Relaxed point defects in CsGaSi2Sb4Se12 (P-42c)

Each is one defect in a periodic cell, named by the atoms that it adds and removes. Nearby atoms may have rearranged, and its site needn't be the most stable one. Unless it was free, the lattice is the bulk crystal's, which may come from another functional.

One interstitial Se atom (Cs4Ga4Sb16Se49Si8, charge -2), loosely relaxed in r2SCAN+rVV10:
81
Lattice="0 10.6888 -10.273 10.6888 0 -10.273 -10.6888 0 -10.273" pbc="T T T"
Se 1.687 9.645 -27.037
Sb 2.433 7.86 -25.339
Se 4.36 9.393 -24.463
Se -1.145 9.185 -24.366
Cs -0.089 5.179 -23.095
Se 0.995 8.56 -22.204
Se 3.991 6.43 -22.094
Se -4.235 9.392 -21.684
Se 6.363 9.453 -21.666
Sb 2.366 2.854 -20.865
Sb -2.438 7.644 -20.865
Ga 0.151 10.385 -20.845
Ga -0.14 0.102 -20.484
Sb 2.86 8.108 -20.459
Sb -7.769 8.403 -20.252
Se -1.328 4.321 -19.453
Se 1.25 6.258 -19.529
Se -1.471 9.442 -19.313
Se 1.503 1.198 -19.114
Se 4.065 3.836 -19.113
Se 8.932 9.72 -19.063
Se -4.082 6.824 -18.996
Se 6.524 7.02 -19.046
Si 7.97 5.52 -18.145
Si -2.668 5.333 -17.968
Si 2.656 5.269 -18.035
Cs -5.419 10.664 -18.022
Si -8.001 5.463 -17.798
Se 6.74 3.836 -17.21
Se 4.023 6.795 -17.009
Se 1.543 9.561 -16.876
Se -1.467 1.34 -16.777
Se -4.107 3.938 -16.847
Se -6.535 6.902 -16.817
Se 9.31 6.52 -16.582
Se 1.315 4.213 -16.526
Se -1.283 6.375 -16.479
Sb 7.765 8.472 -15.79
Sb 3.046 2.456 -15.645
Sb -2.924 8.165 -15.525
Ga 0.087 0.138 -15.383
Ga -0.087 10.503 -15.378
Sb 2.343 7.762 -15.241
Sb -2.492 2.93 -15.04
Se -4.323 1.183 -14.399
Se 6.364 1.534 -14.371
Se 4.148 9.433 -14.341
Se 6.729 6.766 -14.082
Se 3.881 4.251 -13.954
Se 1.343 1.602 -13.924
Se -6.849 3.868 -13.855
Se -1.027 8.842 -13.912
Se -3.809 6.48 -13.73
Si 5.467 3.004 -12.868
Cs 0.186 5.301 -12.89
Si 5.299 8.083 -12.886
Si -5.35 2.482 -12.789
Si -5.286 7.93 -12.782
Se 7.068 4.379 -11.957
Se -0.933 1.554 -11.704
Se 9.357 1.57 -11.704
Se -3.911 3.748 -11.678
Se 3.88 6.693 -11.736
Se 1.036 9.127 -11.556
Se -6.562 1.107 -11.389
Se 4.801 1.701 -11.244
Sb -2.414 7.915 -10.516
Sb 7.5 2.529 -10.163
Sb 1.595 2.903 -9.902
Se 2.302 0.424 -9.777
Sb -2.268 2.275 -9.616
Se -1.462 4.812 -9.644
Se 1.343 6.554 -9.036
Se 3.755 3.748 -8.535
Se -0.036 2.142 -8.017
Cs 5.326 0.09 -7.716
Se -2.049 0.562 -6.342
Se 1.303 4.618 -5.908
Sb 2.675 2.429 -5.42
Sb -2.341 2.815 -5.131
Se 0.835 1.628 -3.813

One interstitial Se atom (Cs4Ga4Sb16Se49Si8, charge -1, atomic moments summing to 0.6 μB), relaxed in r2SCAN+rVV10:
81
Lattice="0 10.6888 -10.273 10.6888 0 -10.273 -10.6888 0 -10.273" pbc="T T T"
Se 1.63 9.521 -27.099
Sb 2.459 7.797 -25.385
Se 4.369 9.384 -24.576
Se -1.123 9.157 -24.305
Cs -0.094 5.29 -23.081
Se 1.22 8.81 -22.186
Se 3.984 6.49 -22.09
Se -4.281 9.385 -21.673
Se 6.339 9.457 -21.674
Sb 2.356 2.845 -20.854
Sb -2.446 7.711 -20.878
Ga 0.122 10.461 -20.855
Ga -0.076 0.03 -20.492
Sb 2.967 8.196 -20.394
Sb -7.775 8.346 -20.275
Se 1.26 6.409 -19.513
Se -1.331 4.266 -19.444
Se -1.5 9.516 -19.332
Se 1.55 1.148 -19.115
Se 4.038 3.896 -19.139
Se 8.988 9.633 -19.093
Se -4.067 6.816 -19.029
Se 6.487 7 -19.029
Si 2.631 5.324 -18.05
Si 7.914 5.521 -18.058
Si -2.686 5.334 -17.96
Cs -5.392 10.64 -18
Si -7.967 5.422 -17.853
Se 6.688 3.837 -17.121
Se -4.098 3.913 -16.851
Se 4.02 6.771 -16.945
Se -6.51 6.866 -16.86
Se -1.55 1.223 -16.812
Se 1.515 9.48 -16.79
Se 1.268 4.226 -16.591
Se -1.285 6.408 -16.52
Se 9.306 6.502 -16.542
Sb 2.99 2.451 -15.735
Sb 7.768 8.425 -15.69
Sb -2.924 8.224 -15.577
Ga 0.061 0.048 -15.444
Ga -0.078 10.575 -15.356
Sb 8.257 2.825 -15.256
Sb 2.351 7.707 -15.161
Sb -2.449 2.88 -15.078
Se -4.309 1.198 -14.36
Se 6.304 1.401 -14.331
Se 4.164 9.389 -14.319
Se 1.29 1.574 -14.044
Se 3.86 4.182 -13.99
Se 6.755 6.7 -13.998
Se -1.103 8.942 -13.916
Se -6.786 3.935 -13.815
Se -3.818 6.54 -13.799
Cs 0.053 5.311 -12.912
Si 5.289 8.028 -12.865
Si -5.311 2.524 -12.76
Si 5.287 2.818 -12.83
Si -5.306 7.965 -12.832
Se 6.854 4.197 -11.86
Se -0.894 1.612 -11.765
Se 9.451 1.583 -11.672
Se -3.874 3.838 -11.67
Se 3.875 6.628 -11.736
Se 1.069 9.088 -11.609
Se -6.515 1.155 -11.354
Se 4.325 1.475 -11.347
Sb -2.466 7.873 -10.532
Sb 2.02 2.864 -10.262
Sb 7.655 2.475 -10.075
Sb -2.299 2.352 -9.742
Se -1.435 4.868 -9.514
Se 1.964 0.495 -9.145
Se 1.359 6.47 -9.087
Se 3.883 3.768 -8.616
Se 0.091 2.542 -8.295
Cs 5.381 0.071 -7.721
Se -1.927 0.732 -6.405
Se 1.375 4.597 -5.919
Sb 2.778 2.443 -5.361
Se 0.921 1.65 -3.778

One interstitial Cs atom (Cs5Ga4Sb16Se48Si8, charge +1), relaxed in r2SCAN+rVV10:
81
Lattice="0 10.6888 -10.273 10.6888 0 -10.273 -10.6888 0 -10.273" pbc="T T T"
Se 1.516 9.475 -27.119
Ga -0.094 10.456 -25.616
Sb 2.367 7.746 -25.428
Se 4.22 9.408 -24.617
Se -1.121 8.835 -24.184
Cs 0.038 5.358 -23.12
Si 5.33 8.048 -23.142
Se 3.892 6.656 -22.028
Se 1.102 9.102 -21.951
Se 6.445 9.379 -21.651
Se -4.311 9.384 -21.648
Sb -2.426 7.84 -20.749
Sb -7.801 8.106 -20.349
Sb 2.888 8.349 -20.295
Se -1.553 4.57 -19.725
Se 1.308 6.455 -19.399
Se 9.193 9.438 -19.228
Se 6.631 6.753 -19.076
Se -1.666 9.669 -19.127
Se -4.17 6.97 -18.978
Se 3.927 3.778 -18.948
Cs 0.176 2.395 -18.013
Si -2.784 5.46 -17.996
Cs 5.226 10.622 -17.971
Cs -5.26 10.681 -17.971
Si 2.766 5.475 -17.946
Se -4.04 3.844 -16.979
Se 4.183 6.978 -16.978
Se 6.577 3.846 -16.912
Se -6.659 6.735 -16.898
Se 1.644 9.64 -16.753
Se -2.062 0.608 -16.562
Se 9.38 6.317 -16.503
Se -1.327 6.44 -16.543
Se 1.577 4.658 -16.151
Sb -2.899 8.366 -15.703
Sb 2.941 2.427 -15.592
Sb 7.746 8.145 -15.605
Sb -2.437 2.787 -15.18
Sb 8.244 2.917 -15.117
Sb 2.48 7.831 -15.141
Se 6.399 1.214 -14.332
Se -4.368 1.375 -14.29
Se 4.381 9.378 -14.257
Se 0.939 1.633 -14.172
Se -3.928 6.672 -13.992
Se -1.143 9.096 -14.004
Se -6.851 4.168 -13.895
Se 3.87 3.961 -13.767
Se 6.825 6.485 -13.818
Si -5.277 2.897 -12.874
Si 5.319 2.499 -12.793
Cs -0.077 5.272 -12.813
Si 5.379 7.923 -12.812
Se 1.095 8.683 -11.854
Se 6.745 3.943 -11.759
Se -3.754 4.214 -11.828
Se 3.955 6.466 -11.798
Se -1.156 1.608 -11.74
Se 9.666 1.613 -11.588
Se -6.172 1.414 -11.412
Se 4.224 1.165 -11.312
Sb -8.201 2.77 -10.688
Sb -2.403 7.69 -10.596
Sb 2.386 2.866 -10.518
Ga 0.06 10.406 -10.519
Ga -0.036 0.029 -10.289
Sb -2.929 2.423 -10.084
Sb 7.763 2.355 -10.012
Se -8.575 0.515 -9.437
Se -1.281 4.217 -9.157
Se 1.279 6.25 -9.184
Se 1.551 1.123 -8.854
Se 4.069 3.789 -8.738
Si 2.66 5.24 -7.676
Si -2.693 5.285 -7.718
Se -1.527 1.207 -6.496
Se 1.272 4.182 -6.203
Sb 2.931 2.375 -5.317
Ga 0.021 0.041 -5.058
Se 1.167 1.618 -3.613

One interstitial Ga atom (Cs4Ga5Sb16Se48Si8, charge +3), loosely relaxed in r2SCAN+rVV10:
81
Lattice="0 10.6888 -10.273 10.6888 0 -10.273 -10.6888 0 -10.273" pbc="T T T"
Se 1.74 9.63 -27.219
Ga 0.201 10.654 -25.702
Sb 2.462 7.834 -25.503
Se 4.361 9.405 -24.645
Se -1.114 9.14 -24.415
Cs -0.087 5.47 -23.295
Si -5.304 8.012 -23.119
Se 3.85 6.602 -22.157
Se 1.117 9.084 -22.057
Se -4.225 9.398 -21.654
Se 6.338 9.398 -21.621
Sb 2.481 3.079 -21.117
Sb -2.312 7.838 -20.815
Ga 10.505 10.663 -20.633
Sb 2.87 8.271 -20.402
Sb -7.733 8.268 -20.204
Se 1.224 6.38 -19.564
Se -1.378 4.209 -19.42
Se 1.471 1.31 -19.314
Se 4.064 3.904 -19.215
Se -1.557 9.635 -19.182
Se 6.556 6.791 -19.084
Se 8.979 9.645 -19.1
Se -3.973 6.788 -19.044
Si 2.671 5.354 -18.153
Ga 0.015 2.751 -18.014
Cs -5.126 10.619 -18.013
Cs 5.146 10.561 -17.953
Si -7.961 5.309 -17.92
Si -2.658 5.409 -17.831
Se 6.582 3.855 -17.019
Se 3.984 6.725 -16.925
Se -6.535 6.752 -16.875
Se -4.044 3.955 -16.755
Se 1.548 9.576 -16.779
Se -1.458 1.306 -16.735
Se 1.371 4.195 -16.555
Se 9.373 6.401 -16.584
Se -1.202 6.425 -16.426
Sb 7.773 8.273 -15.766
Sb 3.166 2.284 -15.609
Sb -2.845 8.311 -15.576
Sb 8.241 2.939 -15.227
Sb 2.362 7.817 -15.137
Sb -2.442 3.056 -14.907
Se -4.196 1.226 -14.332
Se 6.305 1.39 -14.338
Se 4.291 9.379 -14.323
Se 1.343 1.531 -14.011
Se -6.791 3.984 -13.887
Se 3.837 4.158 -13.929
Se 6.855 6.644 -13.935
Se -1.066 9.044 -13.907
Se -3.821 6.617 -13.848
Si -5.33 2.574 -12.861
Si -5.333 8.006 -12.867
Si 5.316 2.804 -12.841
Cs 0.119 5.449 -12.665
Se 9.309 1.537 -11.753
Se -0.985 1.679 -11.76
Se -3.876 4.001 -11.838
Se 6.778 4.166 -11.735
Se 3.927 6.638 -11.736
Se 1.203 9.161 -11.599
Se -6.456 1.235 -11.377
Se 4.337 1.372 -11.36
Sb -2.453 7.822 -10.504
Sb 2.431 2.927 -10.437
Ga 0.064 0.021 -10.345
Sb 7.526 2.276 -10.108
Sb -2.787 2.362 -10.082
Se -1.277 4.302 -9.221
Se 1.347 6.393 -9.117
Se 1.67 1.055 -8.88
Se 4.117 3.817 -8.66
Si -2.713 5.34 -7.778
Se -1.627 1.092 -6.511
Se 1.292 4.278 -6.2
Sb 2.811 2.336 -5.359
Ga -0.036 0.01 -5.051
Se 1.013 1.684 -3.664

One interstitial Ga atom (Cs4Ga5Sb16Se48Si8, charge +1), loosely relaxed in r2SCAN+rVV10:
81
Lattice="0 10.6888 -10.273 10.6888 0 -10.273 -10.6888 0 -10.273" pbc="T T T"
Se 1.527 9.583 -26.894
Sb -2.925 8.495 -25.756
Sb 2.455 7.799 -25.327
Se 4.385 9.363 -24.516
Se -1.228 9.242 -23.989
Cs 0.109 5.415 -23.028
Se 1.281 9.059 -21.952
Se 4.04 6.573 -21.945
Se -4.531 9.182 -21.651
Se 6.486 9.425 -21.621
Sb -2.479 7.757 -20.883
Sb 2.357 2.897 -20.728
Sb -7.774 8.309 -20.408
Sb 3.005 8.256 -20.235
Se 1.377 6.356 -19.454
Se -1.252 4.278 -19.446
Se -1.66 9.672 -19.35
Se 1.64 1.064 -19.094
Se 9.103 9.708 -19.128
Se 4.154 3.801 -19.038
Se -4.048 6.785 -19.036
Se 6.711 6.961 -18.904
Si 2.74 5.245 -17.989
Si -2.653 5.319 -17.977
Si -8.049 5.468 -17.989
Cs -5.559 10.495 -17.927
Si 8.214 5.635 -17.842
Se 1.608 9.454 -16.985
Se -4.072 3.874 -16.921
Se 6.822 3.983 -16.9
Se 4.095 6.718 -16.895
Se -6.62 6.883 -16.898
Se -1.585 1.129 -16.683
Se 1.322 4.198 -16.539
Se -1.264 6.387 -16.515
Se 9.478 6.705 -16.305
Sb 2.915 2.325 -15.666
Sb -2.942 8.193 -15.685
Ga 0.081 10.595 -15.57
Ga -0.022 0.06 -15.173
Sb 2.32 7.692 -15.249
Sb -2.488 2.894 -15.073
Sb 8.373 2.843 -14.99
Se -4.438 1.301 -14.349
Se 6.456 1.274 -14.269
Se 4.162 9.302 -14.337
Se -1.154 9.153 -14.111
Se 3.986 4.057 -14.02
Se 6.777 6.592 -13.979
Se 1.166 1.717 -13.902
Se -6.91 4.127 -13.92
Se -3.771 6.565 -13.812
Si -5.501 2.688 -12.86
Si 5.183 7.821 -12.926
Si 5.371 2.707 -12.837
Cs -0.057 5.39 -12.811
Si -5.234 7.975 -12.776
Se 3.676 6.483 -11.865
Se 6.861 4.098 -11.804
Se 9.678 1.697 -11.709
Se 1.081 9.099 -11.742
Se -0.903 1.839 -11.594
Se -3.99 3.855 -11.629
Se -6.676 1.224 -11.544
Se 4.309 1.366 -11.33
Sb -3.27 1.494 -10.632
Sb 2.403 2.961 -10.507
Sb -2.321 7.863 -10.454
Ga 0.137 0.029 -10.361
Ga -10.643 0.033 -10.297
Sb 7.851 2.405 -10.054
Se 1.254 6.568 -9.155
Se -1.142 4.507 -8.999
Se 1.677 1.133 -8.851
Se 4.036 3.994 -8.748
Ga -2.521 2.649 -8.373
Cs 5.386 0.053 -7.702
Se -1.821 1.031 -6.54
Se 1.27 4.391 -6.232
Sb 2.891 2.503 -5.494
Se 1.027 1.628 -3.94

One interstitial Ga atom (Cs4Ga5Sb16Se48Si8, charge +2, atomic moments summing to 0.5 μB), loosely relaxed in r2SCAN+rVV10:
81
Lattice="0 10.6888 -10.273 10.6888 0 -10.273 -10.6888 0 -10.273" pbc="T T T"
Se 1.692 9.653 -27.11
Ga 0.123 10.683 -25.61
Sb 2.481 7.83 -25.46
Se 4.381 9.396 -24.611
Se -1.195 9.141 -24.357
Cs -0.072 5.479 -23.282
Se 3.872 6.592 -22.129
Se 1.127 9.112 -22.065
Se -4.268 9.371 -21.651
Se 6.375 9.382 -21.626
Sb 2.457 3.056 -21.071
Sb -2.317 7.836 -20.832
Ga 10.529 10.673 -20.61
Sb 2.859 8.267 -20.397
Sb -7.745 8.267 -20.248
Se 1.208 6.39 -19.609
Se -1.362 4.193 -19.426
Se 1.487 1.283 -19.269
Se 4.033 3.91 -19.203
Se -1.566 9.626 -19.191
Se -3.959 6.778 -19.053
Se 6.554 6.807 -19.067
Se 9.005 9.626 -19.091
Si 2.576 5.316 -18.133
Ga 0.047 2.776 -17.97
Si -7.963 5.332 -17.95
Si 7.971 5.363 -18.014
Cs 5.16 10.578 -17.977
Cs -5.168 10.667 -17.986
Si -2.633 5.401 -17.844
Se 3.944 6.706 -16.963
Se 6.594 3.901 -16.944
Se -6.551 6.796 -16.909
Se -1.487 1.292 -16.768
Se -4.042 3.958 -16.78
Se 1.567 9.574 -16.833
Se 1.306 4.24 -16.557
Se 9.378 6.457 -16.578
Se -1.21 6.447 -16.422
Sb 7.736 8.288 -15.753
Sb -2.881 8.314 -15.615
Sb 3.29 1.894 -15.342
Sb 8.352 2.961 -15.239
Sb 2.346 7.8 -15.183
Sb -2.428 3.035 -14.945
Se -4.209 1.239 -14.328
Se 6.525 1.369 -14.275
Se 4.264 9.372 -14.336
Se 1.135 1.646 -13.96
Se 3.915 4.048 -14.008
Se 6.807 6.627 -13.958
Se -1.08 9.076 -13.972
Se -6.796 3.996 -13.906
Se -3.8 6.607 -13.862
Si -5.341 2.594 -12.86
Si 5.406 2.791 -12.876
Si -5.309 7.978 -12.854
Si 5.349 7.995 -12.862
Cs 0.113 5.417 -12.72
Se -3.905 4.015 -11.808
Se 3.891 6.612 -11.765
Se 9.364 1.553 -11.728
Se -1.063 1.683 -11.712
Se 6.835 4.179 -11.736
Se 1.174 9.16 -11.619
Se -6.466 1.237 -11.392
Se 4.418 1.366 -11.371
Sb 2.486 2.92 -10.514
Sb -2.431 7.803 -10.488
Ga 0.056 0.036 -10.347
Sb 7.552 2.296 -10.105
Sb -2.842 2.39 -10.025
Se -1.302 4.321 -9.2
Se 1.328 6.41 -9.133
Se 1.696 1.084 -8.923
Se 4.124 3.857 -8.703
Se -1.597 1.13 -6.589
Se 1.304 4.301 -6.217
Sb 2.826 2.354 -5.389
Ga -0.032 0.013 -5.132
Se 1.021 1.668 -3.717

One interstitial Si atom (Cs4Ga4Sb16Se48Si9, charge +4), relaxed in r2SCAN+rVV10:
81
Lattice="0 10.6888 -10.273 10.6888 0 -10.273 -10.6888 0 -10.273" pbc="T T T"
Se 1.786 9.6 -27.216
Ga 0.268 10.626 -25.693
Sb 2.471 7.799 -25.485
Se 4.357 9.378 -24.622
Se -1.16 9.192 -24.438
Cs -0.123 5.472 -23.317
Se 3.865 6.589 -22.098
Se 1.152 9.103 -22.089
Se -4.219 9.377 -21.663
Se 6.358 9.393 -21.622
Sb -2.294 7.825 -20.847
Ga 10.416 10.638 -20.563
Sb 2.869 8.294 -20.395
Sb -7.728 8.248 -20.176
Se 1.181 6.418 -19.597
Se 4.016 3.93 -19.265
Se -1.332 4.124 -19.31
Se 1.338 1.377 -19.225
Se -1.54 9.613 -19.205
Se -3.919 6.694 -19.073
Se 6.53 6.754 -19.087
Se 8.898 9.636 -19.028
Si 2.621 5.375 -18.206
Si -0.014 2.749 -17.975
Cs -5.094 10.562 -18.039
Si -7.958 5.29 -17.894
Cs 5.094 10.555 -17.916
Si -2.632 5.395 -17.751
Se 6.544 3.836 -17.042
Se 3.931 6.646 -16.873
Se -6.517 6.711 -16.846
Se 1.519 9.562 -16.782
Se -1.373 1.374 -16.729
Se -4.055 3.966 -16.688
Se 1.306 4.12 -16.645
Se 9.345 6.388 -16.596
Se -1.187 6.444 -16.376
Sb 7.748 8.27 -15.796
Sb 3.234 2.212 -15.554
Sb -2.87 8.306 -15.547
Sb 8.213 2.925 -15.265
Ga -0.08 10.685 -15.349
Sb 2.304 7.812 -15.117
Sb -2.494 3.093 -14.799
Se -4.243 1.209 -14.354
Se 6.24 1.393 -14.364
Se 4.25 9.371 -14.325
Se 1.387 1.5 -13.977
Se 6.822 6.648 -13.963
Se 3.814 4.154 -13.912
Se -1.103 9.079 -13.882
Se -6.865 3.946 -13.768
Se -3.827 6.602 -13.826
Si 5.359 8.006 -12.851
Si -5.352 2.519 -12.83
Si 5.33 2.837 -12.84
Si -5.337 7.987 -12.837
Cs 0.113 5.474 -12.626
Se -3.867 3.966 -11.876
Se -0.969 1.68 -11.763
Se 6.826 4.173 -11.752
Se 9.263 1.502 -11.728
Se 3.913 6.627 -11.728
Se 1.19 9.211 -11.527
Se -6.474 1.194 -11.332
Se 4.42 1.391 -11.324
Sb -8.219 3.082 -10.913
Sb -2.461 7.812 -10.468
Ga 0.079 0.006 -10.366
Sb 2.456 2.919 -10.421
Sb 7.431 2.214 -10.135
Sb -2.775 2.341 -10.085
Se -1.28 4.288 -9.22
Se 1.355 6.368 -9.099
Se 1.663 1.053 -8.881
Se 4.12 3.796 -8.625
Si -2.735 5.313 -7.784
Se -1.656 1.083 -6.548
Se 1.272 4.261 -6.195
Sb 2.767 2.328 -5.318
Se 0.94 1.668 -3.664

One interstitial Si atom (Cs4Ga4Sb16Se48Si9, charge +3, atomic moments summing to 0.5 μB), loosely relaxed in r2SCAN+rVV10:
81
Lattice="0 10.6888 -10.273 10.6888 0 -10.273 -10.6888 0 -10.273" pbc="T T T"
Se 1.8 9.658 -27.209
Sb 2.468 7.832 -25.506
Se 4.371 9.387 -24.631
Se -1.123 9.214 -24.451
Cs -0.067 5.468 -23.304
Si -5.33 8.018 -23.121
Se 3.855 6.598 -22.098
Se 1.151 9.114 -22.069
Se -4.217 9.382 -21.656
Se 6.369 9.385 -21.629
Sb -2.293 7.812 -20.857
Ga 10.43 10.649 -20.576
Sb 2.878 8.3 -20.382
Sb -7.747 8.271 -20.205
Se 1.221 6.39 -19.595
Se -1.288 4.129 -19.375
Se 1.376 1.373 -19.28
Se 4.036 3.886 -19.204
Se -1.528 9.558 -19.179
Se -3.919 6.671 -19.107
Se 6.541 6.774 -19.057
Se 8.911 9.628 -19.053
Si 2.638 5.342 -18.177
Si -0.008 2.698 -18.025
Cs -5.121 10.569 -18.029
Si -7.972 5.317 -17.917
Cs 5.143 10.585 -17.91
Si -2.645 5.339 -17.799
Se 6.564 3.87 -16.981
Se -6.525 6.74 -16.879
Se -1.378 1.393 -16.816
Se -4.05 3.876 -16.821
Se 3.943 6.623 -16.844
Se 1.535 9.528 -16.794
Se 1.289 4.083 -16.673
Se 9.361 6.428 -16.577
Se -1.217 6.389 -16.395
Sb 7.76 8.303 -15.773
Sb -2.885 8.268 -15.575
Ga 0.215 0.014 -15.482
Sb 3.189 2.181 -15.517
Ga -0.062 10.672 -15.376
Sb 8.252 2.916 -15.24
Sb 2.308 7.795 -15.102
Sb -2.611 3.249 -14.705
Se -4.193 1.243 -14.277
Se 6.298 1.376 -14.345
Se 4.251 9.371 -14.334
Se 1.292 1.551 -13.97
Se 6.832 6.666 -13.952
Se 3.834 4.129 -13.902
Se -1.113 9.068 -13.919
Se -6.817 3.96 -13.793
Se -3.842 6.579 -13.834
Si -5.344 2.527 -12.786
Si 5.346 2.807 -12.834
Si -5.334 7.985 -12.842
Cs 0.054 5.427 -12.646
Se 9.293 1.513 -11.751
Se 6.822 4.173 -11.752
Se -1.07 1.65 -11.717
Se -3.97 3.98 -11.675
Se 3.909 6.635 -11.735
Se 1.146 9.174 -11.558
Se -6.519 1.171 -11.352
Se 4.406 1.372 -11.325
Sb -8.179 3.102 -10.904
Sb 2.434 2.896 -10.459
Sb -2.455 7.794 -10.479
Ga 0.049 0.009 -10.343
Sb 7.497 2.251 -10.115
Sb -2.811 2.338 -9.975
Se -1.284 4.293 -9.18
Se 1.333 6.396 -9.115
Se 1.658 1.056 -8.877
Se 4.088 3.824 -8.674
Si -2.723 5.338 -7.747
Se -1.652 1.081 -6.556
Se 1.289 4.27 -6.199
Sb 2.812 2.349 -5.335
Se 0.985 1.644 -3.696

One interstitial Sb atom (Cs4Ga4Sb17Se48Si8, charge +5), loosely relaxed in r2SCAN+rVV10:
81
Lattice="0 10.6888 -10.273 10.6888 0 -10.273 -10.6888 0 -10.273" pbc="T T T"
Se 0.985 9.177 -27.16
Sb 2.479 7.768 -25.25
Se 4.256 9.572 -24.74
Se -1.441 9.238 -24.432
Cs -0.364 5.559 -23.275
Si 5.328 8.184 -23.248
Se 3.751 6.754 -22.37
Se 0.938 9.045 -22.184
Se -4.323 9.395 -21.722
Se 6.341 9.427 -21.644
Se -0.693 1.667 -21.154
Sb -2.443 7.881 -20.753
Sb 2.738 8.361 -20.527
Sb -7.513 8.099 -20.21
Se 1.199 6.403 -19.657
Se 3.886 3.796 -19.379
Se -1.569 4.49 -19.396
Se 6.462 6.614 -19.291
Se -1.6 9.746 -19.245
Se 8.897 9.326 -19.095
Se -4.107 7.015 -18.879
Sb 0.307 2.584 -18.522
Se 1.874 0.075 -18.425
Si 2.687 5.412 -18.252
Cs 5.084 10.589 -18.026
Si -8.018 5.271 -17.835
Si -2.787 5.586 -17.728
Se 6.531 3.754 -17.137
Se 4.029 6.851 -17.114
Se -1.5 1.374 -16.965
Se -4.12 4.071 -16.665
Se -6.619 6.701 -16.705
Se 1.564 9.711 -16.711
Se 1.455 4.3 -16.569
Se 9.242 6.348 -16.646
Se -1.205 6.548 -16.43
Sb 7.587 8.196 -15.862
Sb 3.152 2.359 -15.717
Sb -2.763 8.483 -15.546
Ga -0.086 0.052 -15.39
Sb 8.214 2.975 -15.294
Sb 2.411 7.797 -15.243
Sb -2.391 3.111 -14.993
Se -4.151 1.243 -14.487
Se 6.428 1.299 -14.339
Se 4.293 9.347 -14.345
Se 1.298 1.526 -14.15
Se 6.801 6.57 -13.992
Se -3.914 6.754 -13.96
Se 3.908 4.06 -13.926
Se -6.782 3.981 -13.798
Se -1.044 9.126 -13.773
Si -5.19 2.526 -12.938
Si 5.386 2.678 -12.855
Si 5.356 7.935 -12.89
Cs 0.245 5.468 -12.721
Se -3.777 4.045 -12.022
Se -0.941 1.751 -11.881
Se 6.936 4.037 -11.809
Se 3.985 6.476 -11.8
Se 1.449 9.127 -11.57
Se -6.399 1.26 -11.479
Sb -8.057 3.261 -11.389
Se 4.348 1.348 -11.332
Sb -2.525 7.682 -10.671
Ga 0.008 0.055 -10.468
Sb 2.454 2.93 -10.454
Sb -2.752 2.404 -10.207
Ga 0.092 10.186 -9.961
Sb 7.621 2.424 -9.929
Se -1.244 4.298 -9.27
Se 1.395 6.377 -9.095
Se 1.646 1.004 -8.981
Se 4.063 3.758 -8.551
Si -2.782 5.265 -7.884
Cs -4.971 0.042 -7.779
Se -1.514 1.141 -6.511
Se 1.183 4.263 -6.149
Sb 2.663 2.321 -5.3
Ga -0.041 0.048 -4.946
Se 0.905 1.781 -3.52

One interstitial Sb atom (Cs4Ga4Sb17Se48Si8, charge +3), loosely relaxed in r2SCAN+rVV10:
81
Lattice="0 10.6888 -10.273 10.6888 0 -10.273 -10.6888 0 -10.273" pbc="T T T"
Ga -0.12 10.668 -30.655
Se 1.579 9.334 -27.218
Ga -0.093 10.37 -25.881
Sb 2.438 7.71 -25.41
Se 4.341 9.384 -24.719
Se -1.234 8.96 -24.348
Cs -0.146 5.397 -23.22
Se 1.135 9.131 -22.223
Se 3.934 6.697 -22.12
Se 6.475 9.436 -21.694
Se -4.291 9.369 -21.63
Sb 2.346 3.092 -20.872
Sb -2.407 7.783 -20.803
Sb 2.897 8.47 -20.507
Sb -7.706 8.186 -20.081
Se 1.333 6.577 -19.526
Se -1.412 4.291 -19.447
Se 4.163 4.064 -19.311
Se 6.641 6.674 -19.256
Se -1.534 9.625 -19.28
Se 9.016 9.462 -19.051
Se 1.435 1.371 -18.895
Se -4.036 6.868 -18.936
Si 2.955 5.664 -18.239
Cs -5.059 10.531 -17.982
Si -2.711 5.389 -17.844
Sb -0.116 2.836 -17.232
Se 6.591 3.734 -17.103
Se 4.251 7.171 -17.141
Se -4.105 3.916 -16.778
Se -6.594 6.62 -16.818
Se 1.6 9.672 -16.797
Se -2.002 0.857 -16.721
Se 9.291 6.289 -16.56
Se -1.178 6.338 -16.461
Se 1.892 4.678 -16.441
Sb 3.337 2.532 -15.791
Sb 7.645 8.136 -15.736
Sb -2.71 8.281 -15.542
Sb 2.481 7.841 -15.267
Ga 0.007 10.684 -15.289
Sb 8.243 2.895 -15.243
Sb -2.615 2.84 -14.906
Se 0.97 1.798 -14.783
Se 6.34 1.317 -14.333
Se -4.503 1.213 -14.248
Se 4.264 9.42 -14.228
Se 6.727 6.547 -13.883
Se -3.812 6.608 -13.875
Se -0.905 8.957 -13.872
Se 3.864 4.055 -13.796
Se -6.966 4.039 -13.713
Si -5.277 8.062 -12.909
Si 5.347 2.651 -12.771
Cs 0.165 5.434 -12.75
Si 5.31 7.975 -12.803
Si -5.491 2.621 -12.719
Se -0.993 1.677 -11.932
Se -3.911 3.998 -11.839
Se 6.781 4.059 -11.7
Se 3.851 6.604 -11.706
Se 9.47 1.549 -11.559
Se 4.253 1.254 -11.353
Se 1.358 9.347 -11.427
Se -6.571 1.272 -11.206
Sb -2.357 7.789 -10.622
Ga 0.026 0.008 -10.509
Sb 2.4 2.902 -10.499
Sb -2.764 2.301 -10.185
Sb 7.633 2.326 -9.973
Se -1.224 4.186 -9.249
Se 1.308 6.315 -9.122
Se 1.539 1.062 -8.965
Se 4.056 3.751 -8.673
Si -2.692 5.242 -7.849
Cs 5.124 0.048 -7.722
Si 2.658 5.219 -7.633
Se -1.621 1.013 -6.481
Se 1.212 4.206 -6.187
Sb 2.798 2.363 -5.258
Se 0.992 1.662 -3.599
